Relaxed surfaces of Zr2N (P42/mnm)

Miller indices refer to the conventional cell with roughly a = 5.4 Å, c = 3.3 Å. A slab's termination, or an adsorbate's site, needn't be the most stable one. Unless it was free, the lattice is the bulk crystal's, which may come from another functional.

A (100) slab (4 N and 8 Zr atoms), relaxed in r2SCAN:
12
Lattice="3.3033 0 0 0 5.4143 0 0 0 25.3234" pbc="T T F"
Zr 1.652 4.206 7.766
N 0 5.364 8.409
Zr 1.652 1.297 9.422
Zr 0 3.982 10.378
N 1.652 2.682 11.251
Zr 0 1.416 12.207
Zr 1.652 4.124 13.116
N 0 5.389 14.073
Zr 1.652 1.274 14.946
Zr 0 4.004 15.902
N 1.652 2.656 16.915
Zr 0 1.499 17.557

A (100) slab with Cl added as an adsorbate (1 Cl, 8 N and 16 Zr atoms), relaxed in r2SCAN with the first 16 atoms held:
25
Lattice="3.3033 5.4143 0 -3.3033 5.4143 0 0 0 25.3234" pbc="T T F"
Zr -1.652 4.206 6.516
Zr 1.652 4.206 6.516
N 0 5.364 7.159
N 0 10.778 7.159
Zr -1.652 6.711 8.172
Zr 1.652 6.711 8.172
Zr 0 3.982 9.128
Zr 0 9.396 9.128
N -1.652 8.097 10.001
N 1.652 8.097 10.001
Zr 0 1.416 10.957
Zr 0 6.831 10.957
Zr -1.652 4.124 11.866
Zr 1.652 4.124 11.866
N 0 5.389 12.823
N 0 10.804 12.823
Zr -1.652 6.672 13.724
Zr 1.652 6.676 13.72
Zr 0.004 3.981 14.618
Zr -0.004 9.396 14.619
N 1.652 8.102 15.634
N -1.651 8.051 15.689
Zr -0.052 1.518 16.381
Zr 0.052 6.932 16.381
Cl 1.652 6.029 18.235

A (100) slab with Cl added as an adsorbate (1 Cl, 8 N and 16 Zr atoms), relaxed in r2SCAN with the first 16 atoms held:
25
Lattice="3.3033 5.4143 0 -3.3033 5.4143 0 0 0 25.3234" pbc="T T F"
Zr -1.652 4.206 6.516
Zr 1.652 4.206 6.516
N 0 5.364 7.159
N 0 10.778 7.159
Zr -1.652 6.711 8.172
Zr 1.652 6.711 8.172
Zr 0 3.982 9.128
Zr 0 9.396 9.128
N -1.652 8.097 10.001
N 1.652 8.097 10.001
Zr 0 1.416 10.957
Zr 0 6.831 10.957
Zr -1.652 4.124 11.866
Zr 1.652 4.124 11.866
N 0 5.389 12.823
N 0 10.804 12.823
Zr -1.637 6.686 13.709
Zr 1.637 6.686 13.709
Zr 0 3.984 14.625
Zr 0 9.446 14.668
N -1.62 2.658 15.656
N 1.62 2.658 15.656
Zr 0 6.962 16.313
Zr 0 1.467 16.357
Cl 0 10.181 17.669
